Tetragonal Fr2NbSeCl5 from first principles

This crystal was built from Fr2NbSeBr5 (I4mm; itself a constructed crystal) by replacing Br by Cl.

How was it computed?
Our DFT code relaxed the cell in HSE06, with our DFT code's soft PAW datasets, plane waves to 480 eV, Gaussian smearing of 0.02 eV. A copy was also relaxed with r2SCAN (our DFT code) and the machine-learned potential PET-MAD-S 1.6.

Computing times, on virtual CPUs of a shared Intel Xeon server
Method | k-points | One run
HSE06 (our DFT code) | 5×5×5 | 2.2 min on 8 CPUs
HSE06 (VASP) | 2×2×2 | not given
r2SCAN (our DFT code) | 5×5×5 | 2.3 min on 1 CPU
r2SCAN+D3(BJ)-ATM (our DFT code) | 5×5×5 | 1.8 min on 1 CPU
M11-L (VASP) | 5×5×5 | not given
revM06 (VASP) | 3×3×3 | not given
PET-MAD-S 1.6 | n/a | under 1 s on 1 CPU
One run is the wall time to compute the 9-atom cell from scratch, at fixed geometry with those k-points, plus any analysis of its bands, orbitals and charges, which differs between methods. Semilocal runs correct the energies, forces and stresses of HSE06 (VASP) for a coarse k-mesh, and a single run's time leaves them out.

What does the calculation predict?
Property | HSE06 | r2SCAN | PET-MAD-S 1.6
Band gap (eV) | 2.78 | 1.92 | n/a
Formation energy (eV/atom) | −1.659 | −1.811 | −1.843
Volume per atom (Å³) | 35.14 | 33.63 | 31.88
Harmonic-mean electron mass (m_e) | n/a | 2.438 | n/a
Harmonic-mean hole mass (m_e) | n/a | 1.73 | n/a
Highest TO phonon at Γ (cm⁻¹) | n/a | n/a | 342

In HSE06 the gap is indirect; the valence edge is mainly Se p and Cl p; the conduction edge is mainly Nb d. revM06 typically makes a semiconductor's gap 1.3 eV too wide. The hybrid revM06 in the program VASP disagrees on the band gap, giving 4.48 eV.

What is known of its stability?
At 0 K, PBEsol in our DFT code finds no imaginary vibration at the zone centre, though PET-MAD-S 1.6 finds a vibration that is very soft or unstable.

Where are the atoms?
Tetragonal, I4mm (No. 107), with a = 7.623 Å, c = 10.886 Å
Se 2a (0, 0, 0.0157)
Cl 2a (0, 0, 0.4657), 8c (0.223, 0.223, 0.2513)
Nb 2a (0, 0, 0.2285)
Fr 4b (0, 1/2, 0.4988)

Nb has 5 Cl at 2.41 to 2.58 and 1 Se at 2.32 Å.